Relaxed crystal structures

Hf3ZrO8 (P1), relaxed in r2SCAN+rVV10:
{"group": "P1", "cell": {"a": 5.029, "b": 5.054, "c": 5.241, "alpha": 90.08, "beta": 90.01, "gamma": 90.14}, "sites": [["Hf", "1a", 0, 0, 0], ["Hf", "1a", 0.0001, 0.5007, 0.4351], ["Hf", "1a", 0.5357, 0.5004, 0.9354], ["Zr", "1a", 0.534, 0.0008, 0.499], ["O", "1a", 0.1937, 0.1384, 0.3372], ["O", "1a", 0.1991, 0.6395, 0.1018], ["O", "1a", 0.3397, 0.1373, 0.8389], ["O", "1a", 0.34, 0.6337, 0.601], ["O", "1a", 0.7289, 0.2513, 0.2002], ["O", "1a", 0.7301, 0.7496, 0.233], ["O", "1a", 0.8092, 0.2503, 0.7023], ["O", "1a", 0.8097, 0.749, 0.7345]]}

Ti3SnO8 (Cmmm), relaxed in r2SCAN+rVV10:
{"group": "Cmmm", "cell": {"a": 6.542, "b": 6.542, "c": 6.034}, "sites": [["Sn", "2a", 0, 0, 0], ["Ti", "2d", 0, 0, 0.5], ["Ti", "4l", 0, 0.5, 0.2549], ["O", "4g", 0.3119, 0, 0], ["O", "4h", 0.305, 0, 0.5], ["O", "8n", 0, 0.2001, 0.2616]]}

Zr3TiO8 (P1), relaxed in r2SCAN+rVV10:
{"group": "P1", "cell": {"a": 5.084, "b": 5.064, "c": 5.343, "alpha": 89.25, "beta": 97.34, "gamma": 87.74}, "sites": [["Ti", "1a", 0.275, 0.04, 0.208], ["Zr", "1a", 0.7504, 0.5476, 0.2993], ["Zr", "1a", 0.7574, 0.9749, 0.7989], ["Zr", "1a", 0.3057, 0.4739, 0.7364], ["O", "1a", 0.1106, 0.2933, 0.3791], ["O", "1a", 0.9956, 0.802, 0.1346], ["O", "1a", 0.9753, 0.708, 0.6271], ["O", "1a", 0.0921, 0.1973, 0.8858], ["O", "1a", 0.4786, 0.8041, 0.4686], ["O", "1a", 0.5655, 0.2412, 0.0737], ["O", "1a", 0.6155, 0.3017, 0.5822], ["O", "1a", 0.4968, 0.7446, 0.9804]]}
